Relaxed crystal structures

HfNi3 (R-3m), relaxed in r2SCAN:
{"group": "R-3m", "cell": {"a": 5.235, "c": 19.082}, "sites": [["Hf", "3a", 0, 0, 0], ["Hf", "6c", 0, 0, 0.2185], ["Ni", "9e", 0.5, 0, 0], ["Ni", "18h", 0.4884, 0.5116, 0.2234]]}

HfIr2Pd (P4/mmm), relaxed in r2SCAN:
{"group": "P4/mmm", "cell": {"a": 3.979, "c": 3.898}, "sites": [["Hf", "1a", 0, 0, 0], ["Pd", "1c", 0.5, 0.5, 0], ["Ir", "2e", 0, 0.5, 0.5]]}

HfNiOs2 (P4/mmm), relaxed in r2SCAN:
{"group": "P4/mmm", "cell": {"a": 3.842, "c": 3.945}, "sites": [["Hf", "1a", 0, 0, 0], ["Ni", "1c", 0.5, 0.5, 0], ["Os", "2e", 0, 0.5, 0.5]]}

HfFeIr2 (P4/mmm), no spin, relaxed in r2SCAN:
{"group": "P4/mmm", "cell": {"a": 3.902, "c": 3.816}, "sites": [["Hf", "1a", 0, 0, 0], ["Fe", "1c", 0.5, 0.5, 0], ["Ir", "2e", 0, 0.5, 0.5]]}

HfNiIr2 (Cmcm), relaxed in r2SCAN:
{"group": "Cmcm", "cell": {"a": 5.571, "b": 9.456, "c": 4.439}, "sites": [["Hf", "4c", 0, 0.3342, 0.25], ["Ni", "4c", 0, 0.841, 0.25], ["Ir", "8g", 0.2377, 0.0815, 0.25]]}
